Relaxed structures from a DFT study of interstitial F at the 1/2⟨110⟩ edge dislocation in Pd (Fm-3m)

They can include metastable forms and reference structures, such as a clean host or a free molecule. Learned potentials proposed many of the starting structures, and made any amorphous part.

The defect in the dipole's cell (FPd744), relaxed in PBEsol with the first 508 atoms held:
745
Lattice="42.7653 0 0 0.0709 26.8455 2.3746 0 0 9.4982" pbc="T T T"
Pd 17.099 1.223 0.717
Pd 42.672 1.163 0.729
Pd 2.759 1.301 0.702
Pd 5.615 1.403 0.681
Pd 8.49 1.445 0.675
Pd 11.375 1.429 0.677
Pd 14.242 1.353 0.69
Pd 28.56 7.422 0.691
Pd 31.296 7.415 0.692
Pd 34.032 7.45 0.688
Pd 25.825 7.469 0.686
Pd 36.768 7.527 0.678
Pd 23.094 7.56 0.677
Pd 17.703 7.836 0.699
Pd 2.09 7.926 0.721
Pd 36.985 0.884 0.775
Pd 39.826 1.018 0.753
Pd 15.075 7.994 0.783
Pd 4.701 8.055 0.832
Pd 12.482 8.064 0.921
Pd 9.889 8.043 1.013
Pd 7.291 8.064 0.969
Pd 1.243 3.424 1.444
Pd 15.761 3.484 1.424
Pd 4.111 3.552 1.403
Pd 7.01 3.616 1.367
Pd 9.948 3.619 1.358
Pd 12.875 3.589 1.381
Pd 35.514 3.035 1.523
Pd 38.33 3.146 1.502
Pd 21.464 3.19 1.493
Pd 18.623 3.336 1.463
Pd 41.16 3.28 1.475
Pd 27.237 9.691 1.487
Pd 29.941 9.666 1.484
Pd 32.646 9.678 1.485
Pd 35.349 9.732 1.488
Pd 24.538 9.759 1.493
Pd 38.043 9.832 1.492
Pd 21.853 9.876 1.502
Pd 19.187 10.027 1.525
Pd 40.721 9.968 1.505
Pd 0.616 10.122 1.538
Pd 16.535 10.191 1.566
Pd 3.267 10.27 1.586
Pd 5.924 10.349 1.65
Pd 13.882 10.313 1.624
Pd 40.577 16.795 1.613
Pd 0.483 16.94 1.633
Pd 16.674 16.993 1.633
Pd 3.171 17.056 1.639
Pd 5.872 17.128 1.643
Pd 11.281 17.143 1.644
Pd 13.982 17.092 1.639
Pd 8.577 17.154 1.645
Pd 11.226 10.348 1.686
Pd 8.577 10.352 1.699
Pd 8.475 5.786 1.98
Pd 11.438 5.781 2
Pd 14.426 5.729 2.107
Pd 5.493 5.775 2.059
Pd 39.642 5.413 2.242
Pd 20.17 5.457 2.229
Pd 42.453 5.544 2.21
Pd 17.334 5.599 2.187
Pd 2.546 5.68 2.16
Pd 25.754 5.236 2.28
Pd 28.529 5.183 2.29
Pd 31.3 5.176 2.292
Pd 34.073 5.216 2.284
Pd 22.97 5.331 2.259
Pd 36.852 5.298 2.267
Pd 36.66 12.037 2.307
Pd 20.579 12.222 2.337
Pd 39.332 12.167 2.324
Pd 41.996 12.32 2.348
Pd 4.317 26.004 2.342
Pd 12.827 26.043 2.337
Pd 7.152 26.075 2.332
Pd 9.99 26.089 2.332
Pd 17.918 12.384 2.362
Pd 1.894 12.47 2.375
Pd 15.253 12.525 2.39
Pd 4.564 12.58 2.404
Pd 7.238 12.622 2.434
Pd 9.909 12.623 2.443
Pd 12.581 12.602 2.422
Pd 4.473 19.346 2.444
Pd 15.414 19.299 2.449
Pd 7.209 19.397 2.438
Pd 9.945 19.406 2.438
Pd 12.681 19.374 2.441
Pd 38.553 25.603 2.409
Pd 41.402 25.748 2.385
Pd 18.509 25.806 2.376
Pd 1.48 25.888 2.362
Pd 15.665 25.943 2.352
Pd 41.786 19.131 2.461
Pd 1.74 19.254 2.455
Pd 9.933 1.444 3.05
Pd 21.734 7.62 3.048
Pd 38.132 7.58 3.047
Pd 40.849 7.706 3.042
Pd 38.405 0.949 3.139
Pd 18.526 1.148 3.105
Pd 41.248 1.09 3.115
Pd 1.333 1.235 3.09
Pd 15.671 1.293 3.078
Pd 4.186 1.359 3.065
Pd 7.05 1.432 3.051
Pd 12.811 1.399 3.056
Pd 27.192 7.44 3.064
Pd 29.928 7.414 3.066
Pd 32.664 7.428 3.065
Pd 24.458 7.51 3.056
Pd 35.4 7.484 3.058
Pd 0.767 7.849 3.065
Pd 19.036 7.759 3.056
Pd 16.382 7.917 3.107
Pd 3.401 8 3.143
Pd 37.971 14.367 3.131
Pd 13.777 8.047 3.224
Pd 40.634 14.519 3.158
Pd 19.286 14.579 3.166
Pd 0.533 14.671 3.181
Pd 16.62 14.729 3.186
Pd 3.207 14.797 3.197
Pd 13.942 14.833 3.203
Pd 5.89 14.87 3.212
Pd 8.575 14.893 3.223
Pd 11.259 14.882 3.219
Pd 3.027 21.535 3.233
Pd 16.91 21.475 3.249
Pd 5.805 21.612 3.218
Pd 8.577 21.646 3.212
Pd 11.348 21.633 3.215
Pd 14.124 21.575 3.226
Pd 5.997 8.076 3.279
Pd 40.196 21.293 3.289
Pd 0.238 21.423 3.258
Pd 8.589 8.047 3.383
Pd 11.187 8.053 3.356
Pd 8.476 3.621 3.733
Pd 11.417 3.611 3.74
Pd 17.194 3.412 3.819
Pd 42.581 3.352 3.835
Pd 2.674 3.493 3.799
Pd 14.322 3.546 3.776
Pd 5.555 3.595 3.758
Pd 36.921 3.086 3.888
Pd 39.743 3.211 3.863
Pd 20.046 3.261 3.853
Pd 25.887 9.719 3.865
Pd 28.589 9.673 3.86
Pd 31.293 9.667 3.858
Pd 33.998 9.699 3.861
Pd 23.193 9.812 3.871
Pd 36.698 9.776 3.864
Pd 20.518 9.949 3.886
Pd 39.384 9.897 3.871
Pd 42.053 10.044 3.894
Pd 17.86 10.109 3.918
Pd 1.941 10.2 3.935
Pd 4.595 10.321 3.991
Pd 12.553 10.34 4.032
Pd 15.209 10.262 3.968
Pd 39.249 16.718 3.97
Pd 18.014 16.927 4.001
Pd 41.91 16.87 4
Pd 1.825 17.003 4.012
Pd 15.33 17.049 4.011
Pd 4.52 17.098 4.015
Pd 7.224 17.146 4.019
Pd 12.632 17.124 4.016
Pd 9.929 17.153 4.02
Pd 41.49 23.557 4.024
Pd 1.553 23.69 3.998
Pd 15.594 23.741 3.99
Pd 4.367 23.796 3.978
Pd 12.782 23.831 3.973
Pd 7.174 23.86 3.968
Pd 9.977 23.872 3.967
Pd 9.901 10.349 4.076
Pd 7.252 10.355 4.055
Pd 6.989 5.788 4.382
Pd 9.954 5.783 4.352
Pd 12.933 5.767 4.423
Pd 4.006 5.738 4.491
Pd 15.892 5.67 4.529
Pd 24.363 5.279 4.645
Pd 21.572 5.391 4.62
Pd 38.245 5.352 4.63
Pd 18.758 5.527 4.585
Pd 41.043 5.477 4.601
Pd 1.108 5.613 4.563
Pd 27.142 5.204 4.661
Pd 29.914 5.174 4.666
Pd 32.686 5.19 4.664
Pd 35.461 5.252 4.652
Pd 35.319 11.989 4.675
Pd 21.912 12.145 4.7
Pd 37.998 12.097 4.69
Pd 40.665 12.242 4.71
Pd 19.249 12.303 4.723
Pd 0.562 12.397 4.736
Pd 42.824 25.82 4.747
Pd 17.086 25.878 4.738
Pd 2.899 25.951 4.726
Pd 5.735 26.046 4.71
Pd 14.246 25.999 4.718
Pd 8.571 26.089 4.706
Pd 11.409 26.073 4.708
Pd 3.228 12.533 4.763
Pd 16.587 12.46 4.75
Pd 5.901 12.609 4.794
Pd 8.574 12.625 4.817
Pd 11.244 12.617 4.81
Pd 13.917 12.572 4.78
Pd 40.437 19.062 4.831
Pd 0.378 19.195 4.834
Pd 16.778 19.246 4.829
Pd 3.105 19.305 4.824
Pd 14.048 19.342 4.819
Pd 5.841 19.377 4.815
Pd 8.577 19.406 4.812
Pd 11.313 19.395 4.813
Pd 39.978 25.675 4.771
Pd 5.615 1.403 5.43
Pd 8.49 1.445 5.424
Pd 11.375 1.429 5.426
Pd 14.242 1.353 5.44
Pd 28.56 7.422 5.44
Pd 31.296 7.415 5.441
Pd 34.032 7.45 5.437
Pd 25.825 7.469 5.435
Pd 36.768 7.527 5.427
Pd 23.094 7.56 5.426
Pd 39.493 7.641 5.417
Pd 20.381 7.686 5.423
Pd 17.703 7.836 5.448
Pd 42.196 7.776 5.423
Pd 36.985 0.884 5.524
Pd 39.826 1.018 5.502
Pd 17.099 1.223 5.466
Pd 42.672 1.163 5.478
Pd 2.759 1.301 5.452
Pd 2.09 7.926 5.47
Pd 15.075 7.994 5.532
Pd 39.303 14.441 5.519
Pd 41.965 14.597 5.545
Pd 4.701 8.055 5.581
Pd 1.869 14.739 5.564
Pd 17.954 14.658 5.551
Pd 4.548 14.841 5.579
Pd 15.282 14.788 5.569
Pd 7.233 14.886 5.593
Pd 9.917 14.891 5.597
Pd 12.601 14.864 5.586
Pd 41.603 21.359 5.647
Pd 1.634 21.482 5.619
Pd 15.515 21.529 5.611
Pd 4.417 21.579 5.599
Pd 7.191 21.635 5.588
Pd 9.963 21.645 5.587
Pd 12.735 21.609 5.594
Pd 7.291 8.064 5.718
Pd 12.482 8.064 5.67
Pd 9.889 8.043 5.763
Pd 7.01 3.616 6.116
Pd 9.948 3.619 6.107
Pd 12.875 3.589 6.13
Pd 21.464 3.19 6.242
Pd 18.623 3.336 6.212
Pd 41.16 3.28 6.225
Pd 1.243 3.424 6.193
Pd 15.761 3.484 6.173
Pd 4.111 3.552 6.153
Pd 27.237 9.691 6.236
Pd 29.941 9.666 6.233
Pd 32.646 9.678 6.234
Pd 35.349 9.732 6.237
Pd 24.538 9.759 6.242
Pd 38.043 9.832 6.241
Pd 35.514 3.035 6.272
Pd 38.33 3.146 6.251
Pd 21.853 9.876 6.251
Pd 19.187 10.027 6.274
Pd 40.721 9.968 6.254
Pd 0.616 10.122 6.287
Pd 16.535 10.191 6.316
Pd 3.267 10.27 6.336
Pd 5.771 23.834 6.346
Pd 8.575 23.873 6.341
Pd 11.379 23.858 6.343
Pd 5.924 10.349 6.399
Pd 11.226 10.348 6.435
Pd 13.882 10.313 6.373
Pd 8.577 10.352 6.448
Pd 40.577 16.795 6.362
Pd 0.483 16.94 6.382
Pd 16.674 16.993 6.382
Pd 3.171 17.056 6.388
Pd 5.872 17.128 6.392
Pd 11.281 17.143 6.393
Pd 13.982 17.092 6.388
Pd 8.577 17.154 6.395
Pd 40.069 23.486 6.413
Pd 0.141 23.626 6.385
Pd 2.961 23.748 6.362
Pd 17.005 23.681 6.376
Pd 14.187 23.792 6.355
Pd 8.475 5.786 6.729
Pd 11.438 5.781 6.749
Pd 5.493 5.775 6.808
Pd 17.334 5.599 6.937
Pd 2.546 5.68 6.909
Pd 14.426 5.729 6.856
Pd 25.754 5.236 7.029
Pd 28.529 5.183 7.039
Pd 31.3 5.176 7.041
Pd 34.073 5.216 7.034
Pd 22.97 5.331 7.008
Pd 36.852 5.298 7.016
Pd 39.642 5.413 6.991
Pd 20.17 5.457 6.978
Pd 42.453 5.544 6.959
Pd 36.66 12.037 7.057
Pd 20.579 12.222 7.086
Pd 39.332 12.167 7.073
Pd 41.996 12.32 7.097
Pd 17.918 12.384 7.111
Pd 1.894 12.47 7.124
Pd 15.253 12.525 7.139
Pd 41.402 25.748 7.134
Pd 18.509 25.806 7.125
Pd 1.48 25.888 7.111
Pd 15.665 25.943 7.102
Pd 4.317 26.004 7.091
Pd 12.827 26.043 7.086
Pd 7.152 26.075 7.082
Pd 9.99 26.089 7.081
Pd 4.564 12.58 7.153
Pd 7.238 12.622 7.183
Pd 9.909 12.623 7.192
Pd 12.581 12.602 7.171
Pd 41.786 19.131 7.21
Pd 1.74 19.254 7.204
Pd 4.473 19.346 7.193
Pd 15.414 19.299 7.198
Pd 7.209 19.397 7.187
Pd 9.945 19.406 7.187
Pd 12.681 19.374 7.19
Pd 38.553 25.603 7.159
Pd 1.333 1.235 7.839
Pd 15.671 1.293 7.827
Pd 4.186 1.359 7.814
Pd 7.05 1.432 7.799
Pd 9.933 1.444 7.799
Pd 12.811 1.399 7.805
Pd 27.192 7.44 7.813
Pd 29.928 7.414 7.815
Pd 32.664 7.428 7.814
Pd 24.458 7.51 7.805
Pd 35.4 7.484 7.807
Pd 21.734 7.62 7.797
Pd 38.132 7.58 7.796
Pd 40.849 7.706 7.791
Pd 0.767 7.849 7.814
Pd 19.036 7.759 7.804
Pd 38.405 0.949 7.887
Pd 18.526 1.148 7.854
Pd 41.248 1.09 7.864
Pd 16.382 7.917 7.856
Pd 3.401 8 7.892
Pd 37.971 14.367 7.88
Pd 40.634 14.519 7.907
Pd 19.286 14.579 7.915
Pd 0.533 14.671 7.93
Pd 16.62 14.729 7.935
Pd 3.207 14.797 7.946
Pd 13.777 8.047 7.973
Pd 5.997 8.076 8.028
Pd 13.942 14.833 7.953
Pd 5.89 14.87 7.961
Pd 8.575 14.893 7.972
Pd 11.259 14.883 7.968
Pd 40.196 21.293 8.038
Pd 0.238 21.423 8.007
Pd 3.027 21.535 7.982
Pd 16.91 21.475 7.998
Pd 5.805 21.612 7.967
Pd 8.577 21.646 7.961
Pd 11.348 21.633 7.964
Pd 14.124 21.575 7.975
Pd 8.589 8.047 8.132
Pd 11.187 8.053 8.105
Pd 2.674 3.493 8.548
Pd 14.322 3.546 8.525
Pd 5.555 3.595 8.507
Pd 8.476 3.621 8.482
Pd 11.417 3.611 8.489
Pd 36.921 3.086 8.637
Pd 39.743 3.211 8.612
Pd 20.046 3.261 8.602
Pd 17.194 3.412 8.568
Pd 42.581 3.352 8.584
Pd 25.887 9.719 8.614
Pd 28.589 9.673 8.609
Pd 31.293 9.667 8.607
Pd 33.998 9.699 8.61
Pd 23.193 9.812 8.62
Pd 36.698 9.776 8.613
Pd 20.518 9.949 8.635
Pd 39.384 9.897 8.62
Pd 42.053 10.044 8.642
Pd 17.86 10.109 8.667
Pd 1.941 10.2 8.684
Pd 4.595 10.321 8.74
Pd 15.209 10.262 8.717
Pd 39.249 16.718 8.719
Pd 18.014 16.927 8.75
Pd 41.91 16.87 8.749
Pd 1.553 23.69 8.748
Pd 15.594 23.741 8.739
Pd 4.367 23.796 8.727
Pd 12.782 23.831 8.722
Pd 7.174 23.86 8.717
Pd 9.977 23.872 8.716
Pd 9.901 10.349 8.825
Pd 12.553 10.34 8.781
Pd 7.252 10.355 8.804
Pd 1.825 17.003 8.761
Pd 15.33 17.049 8.76
Pd 4.52 17.098 8.764
Pd 7.224 17.146 8.768
Pd 12.632 17.124 8.765
Pd 9.929 17.153 8.769
Pd 41.49 23.557 8.773
Pd 6.989 5.788 9.131
Pd 9.954 5.783 9.101
Pd 4.006 5.738 9.24
Pd 12.933 5.767 9.172
Pd 18.758 5.527 9.334
Pd 1.108 5.613 9.312
Pd 15.892 5.67 9.278
Pd 27.142 5.204 9.41
Pd 29.914 5.174 9.415
Pd 32.686 5.19 9.413
Pd 24.363 5.279 9.394
Pd 35.461 5.252 9.401
Pd 21.572 5.391 9.368
Pd 38.245 5.352 9.379
Pd 41.043 5.477 9.35
Pd 35.319 11.989 9.424
Pd 21.912 12.145 9.449
Pd 37.998 12.097 9.438
Pd 40.665 12.242 9.459
Pd 19.249 12.303 9.472
Pd 0.562 12.397 9.485
Pd 3.228 12.533 9.512
Pd 16.587 12.46 9.499
Pd 5.901 12.609 9.543
Pd 13.917 12.572 9.529
Pd 39.978 25.675 9.52
Pd 42.824 25.82 9.496
Pd 17.086 25.878 9.487
Pd 2.899 25.951 9.474
Pd 5.735 26.046 9.459
Pd 14.246 25.999 9.467
Pd 8.571 26.089 9.455
Pd 11.409 26.073 9.457
Pd 8.574 12.625 9.566
Pd 11.244 12.617 9.559
Pd 40.437 19.062 9.58
Pd 0.378 19.195 9.583
Pd 16.778 19.246 9.578
Pd 3.105 19.305 9.573
Pd 14.048 19.342 9.568
Pd 5.841 19.377 9.564
Pd 8.577 19.406 9.561
Pd 11.313 19.395 9.562
Pd 39.493 7.641 10.166
Pd 20.381 7.686 10.172
Pd 42.196 7.776 10.172
Pd 39.303 14.441 10.268
Pd 41.965 14.597 10.294
Pd 1.869 14.739 10.313
Pd 17.954 14.658 10.3
Pd 4.548 14.841 10.328
Pd 15.282 14.788 10.318
Pd 7.233 14.886 10.342
Pd 9.917 14.891 10.346
Pd 12.601 14.864 10.335
Pd 4.417 21.579 10.348
Pd 7.191 21.635 10.337
Pd 9.963 21.645 10.336
Pd 12.735 21.609 10.343
Pd 41.603 21.359 10.396
Pd 1.634 21.482 10.368
Pd 15.515 21.529 10.36
Pd 0.141 23.626 11.134
Pd 2.961 23.748 11.111
Pd 17.005 23.681 11.125
Pd 5.771 23.834 11.095
Pd 14.187 23.792 11.104
Pd 8.575 23.873 11.09
Pd 11.379 23.858 11.092
Pd 40.069 23.486 11.162
Pd 19.951 1.077 0.741
Pd 28.481 0.731 0.778
Pd 31.314 0.739 0.781
Pd 25.653 0.802 0.763
Pd 34.15 0.798 0.782
Pd 22.806 0.934 0.754
Pd 29.901 2.944 1.532
Pd 27.104 2.976 1.525
Pd 32.704 2.97 1.529
Pd 24.296 3.065 1.508
Pd 27.301 16.423 1.497
Pd 29.961 16.408 1.469
Pd 32.614 16.436 1.495
Pd 24.646 16.537 1.54
Pd 35.267 16.514 1.539
Pd 37.919 16.643 1.581
Pd 22.003 16.699 1.584
Pd 19.347 16.852 1.616
Pd 28.663 18.656 2.234
Pd 31.238 18.702 2.224
Pd 28.606 11.919 2.294
Pd 31.294 11.915 2.291
Pd 25.92 11.97 2.304
Pd 33.981 11.953 2.297
Pd 23.244 12.077 2.317
Pd 26.08 18.733 2.305
Pd 33.828 18.735 2.314
Pd 36.438 18.846 2.4
Pd 23.478 18.903 2.395
Pd 20.822 19.047 2.438
Pd 39.093 18.985 2.446
Pd 27.098 25.395 2.405
Pd 29.982 25.379 2.421
Pd 32.861 25.417 2.431
Pd 24.219 25.524 2.397
Pd 35.718 25.497 2.432
Pd 21.354 25.672 2.393
Pd 18.13 19.181 2.452
Pd 27.068 0.751 3.145
Pd 24.233 0.862 3.132
Pd 21.382 1.002 3.123
Pd 27.28 14.189 3.098
Pd 29.956 14.164 3.084
Pd 32.632 14.182 3.092
Pd 24.608 14.28 3.118
Pd 35.305 14.251 3.11
Pd 21.946 14.422 3.14
Pd 29.895 0.713 3.153
Pd 32.736 0.762 3.159
Pd 35.57 0.839 3.157
Pd 25.363 21.079 3.33
Pd 22.479 21.221 3.285
Pd 37.396 21.159 3.317
Pd 19.683 21.35 3.265
Pd 34.534 21.059 3.375
Pd 31.532 21.013 3.494
Pd 28.503 2.948 3.903
Pd 31.3 2.947 3.905
Pd 25.702 3.014 3.891
Pd 34.108 3.001 3.901
Pd 22.884 3.125 3.874
Pd 28.635 16.427 3.86
Pd 31.286 16.427 3.854
Pd 25.978 16.488 3.896
Pd 33.941 16.467 3.891
Pd 23.33 16.623 3.936
Pd 36.593 16.573 3.936
Pd 28.671 21.003 3.934
Pd 20.678 16.775 3.975
Pd 24.104 23.337 4.038
Pd 21.24 23.485 4.034
Pd 18.411 23.62 4.015
Pd 27.03 23.169 4.051
Pd 30.049 23.208 4.117
Pd 32.953 23.217 4.097
Pd 35.82 23.302 4.086
Pd 38.659 23.421 4.056
Pd 27.373 18.727 4.621
Pd 29.975 18.727 4.583
Pd 32.544 18.713 4.635
Pd 27.263 11.941 4.674
Pd 29.95 11.914 4.666
Pd 32.637 11.928 4.668
Pd 24.581 12.019 4.685
Pd 24.789 18.826 4.733
Pd 35.133 18.784 4.736
Pd 37.763 18.912 4.803
Pd 22.153 18.971 4.791
Pd 19.478 19.113 4.82
Pd 28.527 25.348 4.784
Pd 25.662 25.443 4.766
Pd 31.434 25.388 4.803
Pd 34.292 25.446 4.808
Pd 37.139 25.546 4.798
Pd 22.791 25.592 4.768
Pd 19.931 25.74 4.76
Pd 28.483 0.717 5.521
Pd 31.305 0.721 5.526
Pd 25.655 0.803 5.514
Pd 34.149 0.796 5.533
Pd 22.808 0.934 5.503
Pd 19.953 1.076 5.489
Pd 25.942 14.231 5.482
Pd 28.617 14.178 5.462
Pd 31.294 14.169 5.46
Pd 33.97 14.209 5.474
Pd 23.275 14.347 5.502
Pd 36.639 14.304 5.496
Pd 20.616 14.498 5.528
Pd 23.884 21.15 5.641
Pd 21.07 21.281 5.64
Pd 18.291 21.413 5.63
Pd 33.109 21.029 5.748
Pd 35.992 21.101 5.703
Pd 38.809 21.22 5.673
Pd 26.792 21.03 5.815
Pd 30.098 20.996 6.078
Pd 29.958 16.424 6.222
Pd 32.615 16.434 6.243
Pd 27.303 16.453 6.25
Pd 29.901 2.939 6.278
Pd 27.106 2.974 6.272
Pd 32.7 2.966 6.276
Pd 24.296 3.066 6.257
Pd 24.649 16.546 6.29
Pd 35.266 16.515 6.29
Pd 37.918 16.642 6.33
Pd 22.002 16.696 6.33
Pd 19.346 16.85 6.364
Pd 28.479 23.129 6.436
Pd 25.531 23.28 6.417
Pd 22.666 23.411 6.411
Pd 37.24 23.355 6.445
Pd 19.826 23.551 6.398
Pd 31.52 23.198 6.471
Pd 34.392 23.255 6.469
Pd 28.665 18.73 6.94
Pd 28.606 11.922 7.042
Pd 31.295 11.915 7.039
Pd 33.981 11.953 7.046
Pd 31.248 18.685 6.977
Pd 25.92 11.97 7.052
Pd 23.244 12.076 7.065
Pd 26.081 18.748 7.064
Pd 33.828 18.744 7.064
Pd 23.465 18.896 7.135
Pd 24.221 25.522 7.148
Pd 21.359 25.667 7.139
Pd 36.441 18.846 7.15
Pd 20.812 19.039 7.182
Pd 39.094 18.984 7.196
Pd 18.127 19.18 7.2
Pd 29.964 25.326 7.154
Pd 27.095 25.381 7.151
Pd 32.86 25.408 7.185
Pd 35.713 25.492 7.18
Pd 27.279 14.19 7.843
Pd 29.956 14.163 7.831
Pd 32.634 14.181 7.84
Pd 29.894 0.719 7.899
Pd 27.072 0.755 7.893
Pd 32.722 0.754 7.901
Pd 35.567 0.841 7.905
Pd 24.233 0.866 7.882
Pd 21.38 1.005 7.872
Pd 24.605 14.276 7.865
Pd 35.306 14.252 7.859
Pd 21.944 14.419 7.889
Pd 25.211 21.076 7.987
Pd 22.443 21.213 8.012
Pd 19.676 21.349 8.011
Pd 31.798 21.002 8.113
Pd 34.597 21.06 8.093
Pd 37.406 21.16 8.065
Pd 28.369 21.001 8.213
Pd 25.703 3.015 8.64
Pd 34.105 2.998 8.648
Pd 22.884 3.126 8.624
Pd 28.63 16.423 8.599
Pd 31.287 16.416 8.604
Pd 25.968 16.47 8.643
Pd 33.94 16.472 8.641
Pd 31.3 2.949 8.653
Pd 28.504 2.953 8.652
Pd 23.322 16.618 8.685
Pd 36.592 16.575 8.686
Pd 20.675 16.774 8.725
Pd 30.004 23.109 8.798
Pd 26.988 23.195 8.809
Pd 24.088 23.343 8.802
Pd 35.824 23.308 8.837
Pd 38.659 23.422 8.806
Pd 21.238 23.486 8.782
Pd 18.412 23.62 8.763
Pd 32.964 23.229 8.866
Pd 29.929 18.698 9.308
Pd 27.262 11.937 9.42
Pd 29.951 11.911 9.413
Pd 32.638 11.928 9.417
Pd 24.58 12.015 9.433
Pd 27.371 18.68 9.373
Pd 32.521 18.712 9.395
Pd 24.767 18.81 9.474
Pd 35.125 18.789 9.486
Pd 22.141 18.97 9.541
Pd 28.537 25.353 9.519
Pd 31.398 25.355 9.539
Pd 25.659 25.451 9.526
Pd 37.138 25.549 9.547
Pd 22.786 25.598 9.52
Pd 19.931 25.741 9.508
Pd 37.76 18.914 9.553
Pd 19.475 19.114 9.571
Pd 34.287 25.451 9.559
Pd 25.941 14.219 10.23
Pd 28.618 14.163 10.209
Pd 31.295 14.165 10.209
Pd 33.97 14.21 10.224
Pd 36.64 14.305 10.244
Pd 23.274 14.345 10.251
Pd 20.616 14.499 10.278
Pd 26.457 20.963 10.285
Pd 30.49 20.97 10.405
Pd 23.812 21.148 10.407
Pd 38.806 21.221 10.425
Pd 21.064 21.286 10.396
Pd 18.289 21.414 10.381
Pd 33.172 21.029 10.522
Pd 35.983 21.106 10.465
Pd 19.822 23.554 11.149
F 28.395 20.976 11.237
Pd 28.561 23.231 11.193
Pd 31.51 23.212 11.246
Pd 25.541 23.272 11.189
Pd 34.402 23.27 11.229
Pd 22.653 23.424 11.169
Pd 37.242 23.357 11.196
